Relaxed surfaces of Cs3Mo2O8 (C2/c)

Miller indices refer to the conventional cell with roughly a = 11.2 Å, b = 6.5 Å, c = 17.7 Å, beta = 118.6°. A slab's termination, or an adsorbate's site, needn't be the most stable one. Unless it was free, the lattice is the bulk crystal's, which may come from another functional.

A (100) slab (12 Cs, 8 Mo and 32 O atoms), relaxed in r2SCAN+U with the first 14 atoms held:
52
Lattice="6.4147 0 0 0 17.5517 0 0 0 26.383" pbc="T T F"
Mo 5.964 5.91 10.852
Mo 0.451 14.686 10.852
O 1.035 6.102 11.755
O 5.38 14.878 11.755
O 4.649 2.279 11.89
Cs 3.207 8.39 11.942
O 1.766 11.055 11.89
Cs 3.207 17.166 11.942
O 4.649 5.726 11.994
O 1.766 14.502 11.994
O 1.035 1.902 12.13
O 5.38 10.678 12.13
Mo 5.964 2.095 13.033
Mo 0.451 10.871 13.033
O 1.347 0.102 6.917
O 1.703 8.661 6.906
O 4.601 8.471 6.981
Cs 0.004 6.285 7.059
O 4.021 16.752 7.35
Mo 3.11 8.328 7.905
Mo 2.542 17.23 8.072
O 2.893 6.676 8.516
Cs 6.382 10.068 8.836
O 2.839 1.068 9.098
Cs 5.909 1.652 9.148
O 3.125 9.568 9.209
O 1.966 15.726 9.239
O 6.08 4.557 9.685
O 0.729 16.31 9.817
Cs 3.476 12.433 9.889
O 0.308 13.272 9.859
Cs 2.777 4.086 10.04
O 5.702 7.413 9.964
O 5.704 0.592 13.921
Cs 2.778 3.917 13.851
O 0.307 12.285 14.024
Cs 3.477 13.128 13.996
O 0.728 9.246 14.069
O 6.08 3.449 14.199
O 1.964 9.835 14.64
Cs 5.919 6.354 14.731
O 3.13 15.991 14.681
O 2.836 6.94 14.797
Cs 6.385 15.493 15.05
O 2.896 1.331 15.375
Mo 2.55 8.339 15.814
Mo 3.114 17.231 15.985
O 4.038 8.824 16.512
Cs 0.007 1.722 16.825
O 4.604 17.089 16.91
O 1.37 7.928 16.988
O 1.707 16.897 16.984
